Relaxed point defects in TeO3 (R-3c)

Each is one defect in a periodic cell, named by the atoms that it adds and removes. Nearby atoms may have rearranged, and its site needn't be the most stable one. Unless it was free, the lattice is the bulk crystal's, which may come from another functional.

Te in place of one O atom (O47Te17, charge +5, atomic moments summing to 0.8 μB), loosely relaxed in r2SCAN+rVV10:
64
Lattice="-4.9035 -8.4931 0 -9.8069 0 0 -4.9035 -2.831 -8.7191" pbc="T T T"
O -13.128 -5.799 -7.764
O -10.596 -9.896 -7.679
O -13.168 -8.42 -7.672
O -15.612 -7.101 -7.727
O -10.748 -7.11 -7.651
O -5.72 -4.151 -7.678
O -8.247 -8.417 -7.63
O -8.063 -5.659 -7.622
O -13.134 -2.949 -7.609
O -15.392 -9.955 -7.487
O -10.724 -4.07 -7.464
O -8.342 -2.961 -7.477
Te -9.872 -8.466 -6.653
Te -12.416 -4.477 -6.717
Te -14.763 -8.345 -6.628
Te -7.25 -4.269 -6.602
O -9.144 -9.798 -5.491
O -13.744 -9.673 -5.455
O -11.406 -8.475 -5.496
O -9.099 -7.109 -5.515
O -14.002 -7.031 -5.48
O -6.443 -5.554 -5.475
O -16.25 -8.599 -5.446
O -11.402 -5.441 -5.391
O -8.861 -4.455 -5.411
O -13.793 -4.314 -5.439
O -6.681 -2.806 -5.447
Te -9.952 -2.78 -4.996
Te -12.081 -9.797 -4.355
Te -7.633 -9.791 -4.362
Te -9.813 -5.859 -4.331
Te -4.915 -5.666 -4.313
O -8.454 -2.667 -3.532
O -10.425 -4.154 -3.438
O -10.665 -1.659 -3.357
O -12.942 -8.511 -3.252
O -5.812 -7.018 -3.296
O -13.142 -5.773 -3.26
O -8.251 -5.801 -3.269
O -5.635 -4.232 -3.288
O -8.191 -8.453 -3.226
O -10.705 -7.04 -3.218
O -3.375 -2.709 -3.218
O -5.756 -1.487 -3.186
Te -7.347 -7.097 -2.166
Te -12.298 -7.072 -2.143
Te -4.939 -2.868 -2.13
Te -9.846 -2.815 -1.979
O -8.947 -4.237 -1.186
O -6.48 -8.455 -1.133
O -13.87 -7.149 -1.083
O -6.605 -5.693 -1.13
O -11.571 -5.624 -1.116
O -4.101 -4.187 -1.058
O -6.581 -2.953 -1.138
O -11.477 -2.91 -1.106
O -9.053 -1.386 -1.085
O -11.425 -8.365 -1.032
O -8.907 -7.176 -1.049
O -4.268 -1.458 -1.005
Te -7.365 -4.341 -0.081
Te -9.828 -8.474 -0.015
Te -4.919 -8.443 -0.013
Te -2.526 -4.256 -0.009
